Relaxed structures from a DFT study of these cases:
- V (Im-3m)
- pseudomorphic V on Al(110)

They can include metastable forms and reference structures, such as a clean host or a free molecule. Learned potentials proposed many of the starting structures, and made any amorphous part.

Whole layers (Al11V, net moment 2 μB), relaxed in PBEsol with the first 3 atoms held:
12
Lattice="2.8386 0 0 0 4.0143 0 0 0 36.3245" pbc="T T F"
Al 0 0 2.012
Al 1.419 2.007 3.432
Al 0 0 4.851
Al 1.419 2.007 6.251
Al 0 0 7.679
Al 1.419 2.007 9.116
Al 0 0 10.534
Al 1.419 2.007 11.947
Al 0 0 13.357
Al 1.419 2.007 14.788
Al 0 0 16.332
V 1.419 2.007 17.35

Whole layers (Al11V, net moment 2.1 μB), relaxed in rev-vdW-DF2 with the first 3 atoms held:
12
Lattice="2.8594 0 0 0 4.0438 0 0 0 36.5913" pbc="T T F"
Al 0 0 2.027
Al 1.43 2.022 3.457
Al 0 0 4.887
Al 1.43 2.022 6.293
Al 0 0 7.729
Al 1.43 2.022 9.177
Al 0 0 10.605
Al 1.43 2.022 12.024
Al 0 0 13.443
Al 1.43 2.022 14.877
Al 0 0 16.448
V 1.43 2.022 17.457

Whole layers (Al11V, net moment 2.5 μB), relaxed in RPBE with the first 3 atoms held:
12
Lattice="2.8748 0 0 0 4.0656 0 0 0 36.7888" pbc="T T F"
Al 0 0 2.038
Al 1.437 2.033 3.476
Al 0 0 4.913
Al 1.437 2.033 6.331
Al 0 0 7.775
Al 1.437 2.032 9.229
Al 0 4.065 10.664
Al 1.437 2.032 12.096
Al 0 4.065 13.526
Al 1.437 2.032 14.967
Al 0 4.064 16.517
V 1.437 2.031 17.597

Whole layers (Al11V, net moment 3 μB), relaxed in r2SCAN+rVV10 with the first 3 atoms held:
12
Lattice="2.821 0 0 0 3.9895 0 0 0 36.1" pbc="T T F"
Al 0 0 2
Al 1.411 1.995 3.411
Al 0 0 4.821
Al 1.411 1.995 6.218
Al 0 0 7.643
Al 1.411 1.995 9.068
Al 0 0 10.482
Al 1.411 1.995 11.894
Al 0 0 13.302
Al 1.411 1.995 14.719
Al 0 0 16.2
V 1.411 1.995 17.354

Whole layers (Al11V2, net moment 0.9 μB), relaxed in PBEsol with the first 3 atoms held:
13
Lattice="2.8386 0 0 0 4.0143 0 0 0 36.3245" pbc="T T F"
Al 0 0 2.012
Al 1.419 2.007 3.432
Al 0 0 4.851
Al 1.419 2.008 6.255
Al 2.838 0.002 7.681
Al 1.418 2.01 9.11
Al 2.837 0.004 10.527
Al 1.418 2.012 11.95
Al 2.837 0.006 13.358
Al 1.417 2.014 14.787
Al 2.836 0.007 16.18
V 1.417 2.015 17.516
V 2.836 0.009 18.7

Whole layers (Al11V2, net moment 1 μB), relaxed in PBEsol with the first 3 atoms held:
13
Lattice="2.8386 0 0 0 4.0143 0 0 0 36.3245" pbc="T T F"
Al 0 0 2.012
Al 1.419 2.007 3.432
Al 0 0 4.851
Al 1.419 2.013 6.256
Al 2.837 0.011 7.685
Al 1.417 2.022 9.118
Al 2.836 0.018 10.535
Al 1.416 2.027 11.956
Al 2.835 0.026 13.364
Al 1.415 2.03 14.798
Al 2.835 0.024 16.204
V 1.414 2.01 17.524
V 2.829 0.386 18.706

Whole layers (Al11V2, net moment 0.9 μB), relaxed in rev-vdW-DF2 with the first 3 atoms held:
13
Lattice="2.8594 0 0 0 4.0438 0 0 0 36.5913" pbc="T T F"
Al 0 0 2.027
Al 1.43 2.022 3.457
Al 0 0 4.887
Al 1.43 2.022 6.297
Al 0 0 7.731
Al 1.43 2.022 9.172
Al 0 0 10.596
Al 1.43 2.021 12.028
Al 0 4.043 13.441
Al 1.43 2.021 14.877
Al 0 4.043 16.277
V 1.43 2.022 17.616
V 0 4.043 18.816

Whole layers (Al11V2, net moment 0.8 μB), relaxed in RPBE with the first 3 atoms held:
13
Lattice="2.8748 0 0 0 4.0656 0 0 0 36.7888" pbc="T T F"
Al 0 0 2.038
Al 1.437 2.033 3.476
Al 0 0 4.913
Al 1.437 2.033 6.333
Al 0 0 7.777
Al 1.437 2.033 9.225
Al 0 0 10.659
Al 1.437 2.032 12.099
Al 0 4.065 13.525
Al 1.437 2.032 14.967
Al 0 4.065 16.394
V 1.437 2.032 17.738
V 0 4.064 18.982

Whole layers (Al11V2, net moment 0.8 μB), relaxed in r2SCAN+rVV10 with the first 3 atoms held:
13
Lattice="2.821 0 0 0 3.9895 0 0 0 36.1" pbc="T T F"
Al 0 0 2
Al 1.411 1.995 3.411
Al 0 0 4.821
Al 1.411 1.995 6.219
Al 0 0 7.645
Al 1.411 1.995 9.069
Al 0 0 10.482
Al 1.411 1.995 11.897
Al 0 0 13.305
Al 1.411 1.995 14.727
Al 0 0 16.152
V 1.411 1.995 17.467
V 0 0 18.743

Whole layers (Al11V2, net moment 1.7 μB), relaxed in r2SCAN+rVV10 with the first 3 atoms held:
13
Lattice="2.821 0 0 0 3.9895 0 0 0 36.1" pbc="T T F"
Al 0 0 2
Al 1.411 1.995 3.411
Al 0 0 4.821
Al 1.411 1.995 6.215
Al 0 0 7.641
Al 1.411 1.995 9.067
Al 0 0 10.481
Al 1.411 1.995 11.885
Al 0 0 13.301
Al 1.411 1.995 14.705
Al 0 0 16.228
V 1.411 1.995 17.323
V 1.411 0 18.648

Whole layers (Al11V2, net moment 0.8 μB), relaxed in r2SCAN+rVV10 with the first 3 atoms held:
13
Lattice="2.821 0 0 0 3.9895 0 0 0 36.1" pbc="T T F"
Al 0 0 2
Al 1.411 1.995 3.411
Al 0 0 4.821
Al 1.411 1.995 6.224
Al 0 0 7.645
Al 1.411 1.995 9.072
Al 0 0 10.481
Al 1.411 1.995 11.916
Al 0 0 13.296
Al 1.411 1.995 14.798
Al 0 0 16.011
V 0 1.995 17.505
V 1.411 0 18.469

Whole layers (Al11V2, net moment 1.3 μB), relaxed in r2SCAN+rVV10 with the first 3 atoms held:
13
Lattice="2.821 0 0 0 3.9895 0 0 0 36.1" pbc="T T F"
Al 0 0 2
Al 1.411 1.995 3.411
Al 0 0 4.821
Al 1.411 1.995 6.224
Al 0 0 7.648
Al 1.411 1.995 9.077
Al 0 0 10.481
Al 1.411 1.995 11.922
Al 0 0 13.289
Al 1.411 1.995 14.829
Al 0 0 16.006
V 0 1.995 17.447
V 0 0 18.75

Whole layers (Al11V3), relaxed in PBEsol with the first 3 atoms held:
14
Lattice="2.8386 0 0 0 4.0143 0 0 0 36.3245" pbc="T T F"
Al 0 0 2.012
Al 1.419 2.007 3.432
Al 0 0 4.851
Al 1.427 2.007 6.257
Al 0.016 0 7.685
Al 1.444 2.007 9.116
Al 0.031 0 10.536
Al 1.446 2.007 11.96
Al 0.015 0 13.378
Al 1.394 2.007 14.794
Al 2.763 0 16.227
V 1.481 2.007 17.546
V 0.588 4.014 18.711
V 2.307 2.007 19.616

Whole layers (Al11V3), relaxed in rev-vdW-DF2 with the first 3 atoms held:
14
Lattice="2.8594 0 0 0 4.0438 0 0 0 36.5913" pbc="T T F"
Al 0 0 2.027
Al 1.43 2.022 3.457
Al 0 0 4.887
Al 1.437 2.022 6.3
Al 0.014 0 7.735
Al 1.452 2.022 9.177
Al 0.026 0 10.606
Al 1.451 2.021 12.038
Al 0.007 4.043 13.464
Al 1.398 2.021 14.884
Al 2.751 4.043 16.329
V 1.455 2.021 17.65
V 0.554 4.043 18.826
V 2.278 2.021 19.73

Whole layers (Al11V3, net moment 1 μB), relaxed in RPBE with the first 3 atoms held:
14
Lattice="2.8748 0 0 0 4.0656 0 0 0 36.7888" pbc="T T F"
Al 0 0 2.038
Al 1.437 2.033 3.476
Al 0 0 4.913
Al 1.446 2.033 6.337
Al 0.018 0 7.782
Al 1.464 2.033 9.232
Al 0.034 0 10.667
Al 1.467 2.033 12.108
Al 0.021 0 13.546
Al 1.42 2.033 14.978
Al 2.825 0 16.433
V 1.523 2.033 17.761
V 0.643 0 18.967
V 2.378 2.033 19.95

Whole layers (Al11V3, net moment 1.3 μB), relaxed in r2SCAN+rVV10 with the first 3 atoms held:
14
Lattice="2.821 0 0 0 3.9895 0 0 0 36.1" pbc="T T F"
Al 0 0 2
Al 1.411 1.995 3.411
Al 0 0 4.821
Al 1.418 1.995 6.222
Al 0.017 0 7.646
Al 1.434 1.995 9.073
Al 0.033 0 10.484
Al 1.437 1.995 11.903
Al 0.027 0 13.316
Al 1.394 1.994 14.736
Al 0.018 0 16.155
V 1.601 1.994 17.457
V 0.767 0 18.645
V 2.498 1.994 19.724

Whole layers (Al11V3, net moment 0.9 μB), relaxed in r2SCAN+rVV10 with the first 3 atoms held:
14
Lattice="2.821 0 0 0 3.9895 0 0 0 36.1" pbc="T T F"
Al 0 0 2
Al 1.411 1.995 3.411
Al 0 0 4.821
Al 1.411 1.994 6.221
Al 0 3.988 7.645
Al 1.411 1.993 9.072
Al 0 3.987 10.483
Al 1.411 1.991 11.902
Al 0 3.985 13.306
Al 1.411 1.99 14.741
Al 0 3.984 16.14
V 1.411 1.989 17.452
V 0 3.984 18.789
V 1.41 1.989 19.865

Whole layers (Al11V3, net moment 2.7 μB), relaxed in r2SCAN+rVV10 with the first 3 atoms held:
14
Lattice="2.821 0 0 0 3.9895 0 0 0 36.1" pbc="T T F"
Al 0 0 2
Al 1.411 1.995 3.411
Al 0 0 4.821
Al 1.411 1.996 6.222
Al 0 0.002 7.648
Al 1.411 1.998 9.073
Al 0 0.005 10.485
Al 1.411 2.001 11.903
Al 0 0.007 13.31
Al 1.411 2.003 14.746
Al 0 0.009 16.139
V 1.411 2.004 17.492
V 0 0.019 18.723
V 0 2.017 19.943

Whole layers (Al11V3, net moment 1.2 μB), relaxed in r2SCAN+rVV10 with the first 3 atoms held:
14
Lattice="2.821 0 0 0 3.9895 0 0 0 36.1" pbc="T T F"
Al 0 0 2
Al 1.411 1.995 3.411
Al 0 0 4.821
Al 1.411 1.994 6.222
Al 0 3.989 7.649
Al 1.411 1.993 9.079
Al 0 3.988 10.492
Al 1.411 1.992 11.905
Al 0 3.986 13.323
Al 1.411 1.991 14.739
Al 0 3.986 16.226
V 1.411 1.991 17.408
V 1.411 3.985 18.71
V 0 1.991 19.808

Whole layers (Al11V3, net moment 2.1 μB), relaxed in r2SCAN+rVV10 with the first 3 atoms held:
14
Lattice="2.821 0 0 0 3.9895 0 0 0 36.1" pbc="T T F"
Al 0 0 2
Al 1.411 1.995 3.411
Al 0 0 4.821
Al 1.411 1.995 6.218
Al 0 0.001 7.645
Al 1.411 1.996 9.074
Al 0 0.002 10.489
Al 1.411 1.997 11.897
Al 0 0.002 13.313
Al 1.411 1.998 14.729
Al 0 0.003 16.231
V 1.411 1.998 17.363
V 1.411 0.004 18.666
V 1.411 1.999 20.04

Whole layers (Al11V3, net moment 1 μB), relaxed in r2SCAN+rVV10 with the first 3 atoms held:
14
Lattice="2.821 0 0 0 3.9895 0 0 0 36.1" pbc="T T F"
Al 0 0 2
Al 1.411 1.995 3.411
Al 0 0 4.821
Al 1.411 1.994 6.224
Al 0 0.001 7.645
Al 1.411 1.996 9.072
Al 0 0 10.477
Al 1.411 1.995 11.925
Al 0 0.004 13.287
Al 1.411 2.013 14.834
Al 0 0.023 15.982
V 0 2.034 17.503
V 1.411 3.874 18.462
V 0 1.874 19.786

Whole layers (Al11V3, net moment 1.2 μB), relaxed in r2SCAN+rVV10 with the first 3 atoms held:
14
Lattice="2.821 0 0 0 3.9895 0 0 0 36.1" pbc="T T F"
Al 0 0 2
Al 1.411 1.995 3.411
Al 0 0 4.821
Al 1.411 1.996 6.223
Al 0 0.002 7.644
Al 1.411 1.998 9.071
Al 0 0.004 10.474
Al 1.411 1.999 11.925
Al 0 0.005 13.285
Al 1.411 2.002 14.82
Al 0 0.007 15.972
V 0 2.003 17.613
V 1.411 0.008 18.299
V 1.411 2.003 19.724

Whole layers (Al11V3, net moment 1.2 μB), relaxed in r2SCAN+rVV10 with the first 3 atoms held:
14
Lattice="2.821 0 0 0 3.9895 0 0 0 36.1" pbc="T T F"
Al 0 0 2
Al 1.411 1.995 3.411
Al 0 0 4.821
Al 1.411 1.995 6.226
Al 0 0.001 7.647
Al 1.411 1.996 9.078
Al 0 0.001 10.48
Al 1.411 1.996 11.936
Al 0 0.001 13.285
Al 1.411 1.996 14.862
Al 0 0.002 15.981
V 0 1.997 17.451
V 0 0.002 18.76
V 1.411 1.996 19.75

Whole layers (Al11V3, net moment 1.6 μB), relaxed in r2SCAN+rVV10 with the first 3 atoms held:
14
Lattice="2.821 0 0 0 3.9895 0 0 0 36.1" pbc="T T F"
Al 0 0 2
Al 1.411 1.995 3.411
Al 0 0 4.821
Al 1.411 1.994 6.227
Al 0 3.988 7.651
Al 1.411 1.993 9.082
Al 0 3.987 10.486
Al 1.411 1.992 11.937
Al 0 3.986 13.294
Al 1.411 1.99 14.872
Al 0 3.984 15.995
V 0 1.989 17.454
V 0 3.984 18.718
V 0 1.989 20.089

Whole layers (Al11V), relaxed in r2SCAN+rVV10 with the first 3 atoms held:
12
Lattice="2.821 0 0 0 3.9895 0 0 0 36.1" pbc="T T F"
Al 0 0 2
Al 1.411 1.995 3.411
Al 0 0 4.821
Al 1.411 1.995 6.21
Al 0 0 7.627
Al 1.411 1.995 9.041
Al 0 0 10.459
Al 1.411 1.995 11.84
Al 0 0 13.279
Al 1.411 1.995 14.638
V 0 0 15.941
Al 1.411 1.995 17.184

Whole layers (Al11V), relaxed in PBEsol with the first 3 atoms held:
12
Lattice="2.8386 0 0 0 4.0143 0 0 0 36.3245" pbc="T T F"
Al 0 0 2.012
Al 1.419 2.007 3.432
Al 0 0 4.851
Al 1.419 2.007 6.244
Al 0 0 7.666
Al 1.419 2.007 9.083
Al 0 0 10.507
Al 1.419 2.007 11.887
Al 0 0 13.329
Al 1.419 2.007 14.688
V 0 0 15.983
Al 1.419 2.007 17.221

Whole layers (Al11V), relaxed in rev-vdW-DF2 with the first 3 atoms held:
12
Lattice="2.8594 0 0 0 4.0438 0 0 0 36.5913" pbc="T T F"
Al 0 0 2.027
Al 1.43 2.022 3.457
Al 0 0 4.887
Al 1.43 2.022 6.283
Al 0 0 7.714
Al 1.43 2.022 9.137
Al 0 0 10.572
Al 1.43 2.022 11.951
Al 0 0 13.4
Al 1.43 2.022 14.761
V 0 0 16.058
Al 1.43 2.022 17.308

Whole layers (Al11V), relaxed in RPBE with the first 3 atoms held:
12
Lattice="2.8748 0 0 0 4.0656 0 0 0 36.7888" pbc="T T F"
Al 0 0 2.038
Al 1.437 2.033 3.476
Al 0 0 4.913
Al 1.437 2.033 6.321
Al 0 0 7.76
Al 1.437 2.033 9.195
Al 0 0 10.636
Al 1.437 2.033 12.032
Al 0 0 13.488
Al 1.437 2.033 14.864
V 0 0 16.184
Al 1.437 2.033 17.437
